Relaxed structures from a DFT study of an ordered monolayer of the carboxylic acid C7H6O2 (R-COOH → RCOO* + H*, R = phenyl, H* on a surface anion) on bare monoclinic HfO2(-111)

They can include metastable forms, forms that only their symmetry keeps from distorting, and reference structures, such as a clean host or a free molecule. Many lattices were held, and may come from another functional. Learned potentials proposed many of the starting structures, and made any amorphous part.

A slab (14 C, 12 H, 12 Hf and 28 O atoms), relaxed in rev-vdW-DF2 with the first 12 atoms held:
66
Lattice="6.2653 3.6776 0 -5.6051 3.6776 0 0 0 36" pbc="T T F"
O -3.946 3.174 1
O 4.985 4.093 1.448
O -1.22 4.177 1.553
Hf -2.428 2.306 1.904
O 2.559 4.306 1.949
O 1.771 1.988 2.135
Hf 3.791 2.556 2.16
Hf 0.645 3.773 2.445
Hf -5.026 3.994 2.425
O 0.221 5.776 2.943
O -0.571 2.208 3.154
O -3.358 3.061 3.492
O 3.733 2.899 4.127
O 1.032 3.852 4.504
O 0.228 0.266 4.736
Hf -0.122 5.71 5.059
O -1.388 4.098 5.22
Hf -0.283 2.258 5.287
Hf -3.334 3.494 5.48
O -2.219 1.677 5.554
Hf 2.787 3.778 5.752
O 1.78 1.822 6.013
O 1.639 5.602 6.276
O 4.477 2.881 6.632
O -0.254 2.653 7.331
O -2.994 3.603 7.661
O 2.411 3.655 7.855
Hf 1.444 1.711 8.117
O -5.402 3.794 8.347
Hf 1.966 5.65 8.431
O -0.005 5.056 8.643
Hf 4.51 3.276 8.661
Hf -1.268 3.465 8.953
O -2.287 1.567 9.083
O -2.44 5.367 9.405
O 0.485 2.539 9.786
H -2.716 5.341 10.461
O 1.704 5.94 10.531
H 0.523 2.268 10.72
O 5.216 3.108 10.76
O -1.557 3.45 11.139
C 0.651 6.21 11.221
O -3.043 5.035 11.755
C -2.296 4.033 12.014
H 2.349 4.456 12.346
C 0.673 5.786 12.645
H -0.684 2.105 13.033
C 1.628 4.847 13.069
H 4.59 3.325 13.2
C -2.25 3.533 13.417
C -0.266 6.29 13.554
C -1.34 2.538 13.791
H 1.795 1.19 14.066
C -3.106 4.093 14.378
C 1.636 4.418 14.393
H 2.37 3.675 14.719
C -0.233 5.878 14.885
C -1.272 2.12 15.12
C 0.713 4.94 15.304
H -0.554 1.349 15.409
H -0.962 6.273 15.597
C -3.045 3.665 15.701
C -2.122 2.683 16.075
H 0.724 4.606 16.345
H -3.719 4.095 16.446
H -2.069 2.351 17.116

A slab (14 C, 12 H, 12 Hf and 28 O atoms), relaxed in rev-vdW-DF2 with the first 12 atoms held:
66
Lattice="6.2653 3.6776 0 -5.6051 3.6776 0 0 0 36" pbc="T T F"
O -3.946 3.174 1
O 4.985 4.093 1.448
O -1.22 4.177 1.553
Hf -2.428 2.306 1.904
O 2.559 4.306 1.949
O 1.771 1.988 2.135
Hf 3.791 2.556 2.16
Hf 0.645 3.773 2.445
Hf -5.026 3.994 2.425
O 0.221 5.776 2.943
O -0.571 2.208 3.154
O -3.358 3.061 3.492
O 3.742 2.928 4.13
O 1.043 3.864 4.503
O 0.227 0.274 4.741
Hf -0.125 5.711 5.064
O -1.408 4.104 5.151
Hf -0.284 2.278 5.278
Hf -3.351 3.508 5.477
O -2.205 1.681 5.605
Hf 2.781 3.785 5.763
O 1.778 1.838 6.029
O 1.615 5.6 6.322
O 4.469 2.815 6.658
O -0.153 2.909 7.276
O -3.012 3.575 7.58
O 2.431 3.752 7.868
Hf 1.48 1.73 8.151
O 0.177 0.136 8.284
Hf 2.118 5.73 8.487
Hf 4.469 3.365 8.665
O -2.151 1.675 8.927
Hf -1.276 3.523 8.852
O -2.3 5.362 9.079
O 0.176 5.223 9.292
O 0.423 2.509 9.774
H 0.234 5.286 10.272
H 0.985 3.073 10.361
O -3.885 3.24 10.358
O 2.271 4.213 10.626
O 4.361 3.411 10.905
O -1.747 3.501 11.004
C -2.982 3.339 11.27
C 3.185 3.681 11.345
H 0.246 0.359 12.383
H 0.883 4.255 12.641
C -3.372 3.253 12.698
C 2.838 3.343 12.756
C -4.646 3.653 13.12
H -0.909 6.006 13.138
H -1.454 2.448 13.266
C 1.594 3.727 13.281
C 3.745 2.649 13.566
C -2.442 2.75 13.622
C -4.974 3.566 14.473
C 1.279 3.452 14.608
H 5.915 3.904 14.815
C 3.429 2.382 14.897
C -2.798 2.619 14.961
H 0.31 3.76 15.011
C 2.2 2.788 15.421
C -4.063 3.034 15.388
H -1.464 5.52 15.528
H -2.09 2.191 15.676
H -4.339 2.945 16.443
H 1.954 2.572 16.464

A slab (14 C, 12 H, 12 Hf and 28 O atoms), relaxed in rev-vdW-DF2 with the first 12 atoms held:
66
Lattice="6.2653 3.6776 0 -5.6051 3.6776 0 0 0 36" pbc="T T F"
O -3.946 3.174 1
O 4.985 4.093 1.448
O -1.22 4.177 1.553
Hf -2.428 2.306 1.904
O 2.559 4.306 1.949
O 1.771 1.988 2.135
Hf 3.791 2.556 2.16
Hf 0.645 3.773 2.445
Hf -5.026 3.994 2.425
O 0.221 5.776 2.943
O -0.571 2.208 3.154
O -3.358 3.061 3.492
O 3.727 2.894 4.124
O 1.032 3.837 4.505
O 0.241 0.278 4.737
Hf -0.121 5.706 5.044
O -1.387 4.1 5.236
Hf -0.279 2.255 5.304
O -2.222 1.677 5.538
Hf -3.336 3.493 5.487
Hf 2.785 3.786 5.744
O 1.799 1.82 6.073
O 1.621 5.604 6.26
O 4.492 2.897 6.603
O -0.278 2.644 7.343
O -2.993 3.472 7.682
O 2.481 3.748 7.858
Hf 1.454 1.713 8.184
O 0.198 0.13 8.376
Hf 1.933 5.686 8.438
Hf 4.48 3.176 8.627
O 0.014 5.086 8.571
Hf -1.239 3.565 8.947
O -2.38 5.361 9.234
O -2.312 1.544 9.368
O 0.501 2.612 9.761
H -2.305 1.569 10.35
O 1.67 5.937 10.547
O 5.208 3.169 10.729
H 0.532 2.587 10.776
O -1.644 3.555 11.049
C 0.687 6.412 11.241
H 2.586 1.559 12.198
C -0.993 3.443 12.174
O 0.115 2.856 12.281
H 2.497 5.043 12.692
C 0.849 6.435 12.712
H 4.815 4.124 13.022
C -2.66 5.006 13.204
C 1.855 5.667 13.317
C -1.625 4.075 13.367
C 5.598 3.536 13.504
H 1.608 2.696 14.165
C 2.401 1.965 14.317
C -1.158 3.769 14.653
C 2.004 5.682 14.701
H -0.359 3.034 14.764
C 5.765 3.565 14.884
H 2.781 5.074 15.171
H 5.108 4.185 15.5
C 1.165 6.478 15.483
C -2.737 5.334 15.597
C -1.72 4.39 15.765
H 2.434 2.154 16.47
H 1.293 6.501 16.569
H -1.357 4.146 16.768

A slab (7 C, 6 H, 12 Hf and 26 O atoms), relaxed in rev-vdW-DF2 with the first 12 atoms held:
51
Lattice="6.2653 3.6776 0 -5.6051 3.6776 0 0 0 36" pbc="T T F"
O -3.946 3.174 1
O 4.985 4.093 1.448
O -1.22 4.177 1.553
Hf -2.428 2.306 1.904
O 2.559 4.306 1.949
O 1.771 1.988 2.135
Hf 3.791 2.556 2.16
Hf 0.645 3.773 2.445
Hf -5.026 3.994 2.425
O 0.221 5.776 2.943
O -0.571 2.208 3.154
O -3.358 3.061 3.492
O 3.733 2.904 4.125
O 1.035 3.855 4.502
O 0.229 0.274 4.739
Hf -0.109 5.705 5.031
O -1.388 4.101 5.202
Hf -0.286 2.263 5.312
Hf -3.339 3.506 5.489
O -2.216 1.675 5.582
Hf 2.76 3.789 5.744
O 1.783 1.824 6.043
O 1.626 5.615 6.286
O 4.477 2.857 6.599
O -0.214 2.75 7.337
O -2.985 3.579 7.65
O 2.406 3.692 7.828
Hf 1.486 1.73 8.188
O 0.217 0.137 8.396
Hf 4.501 3.231 8.542
Hf 2.042 5.683 8.463
Hf -1.261 3.538 8.939
O 0.11 5.125 8.89
O -2.212 1.508 9.043
O -2.343 5.397 9.266
O 0.459 2.568 9.847
O -4.052 2.753 10.506
H 0.349 2.09 10.687
O -1.931 3.324 11.029
C -3.114 2.979 11.353
H 0.83 5.784 12.412
C -3.447 2.844 12.797
C 1.555 6.049 13.184
H -1.52 3.545 13.452
C -2.498 3.183 13.773
C 1.248 5.916 14.537
H 0.265 5.546 14.837
C -2.813 3.054 15.124
C 2.194 6.259 15.507
H -2.075 3.319 15.883
H 1.951 6.155 16.566
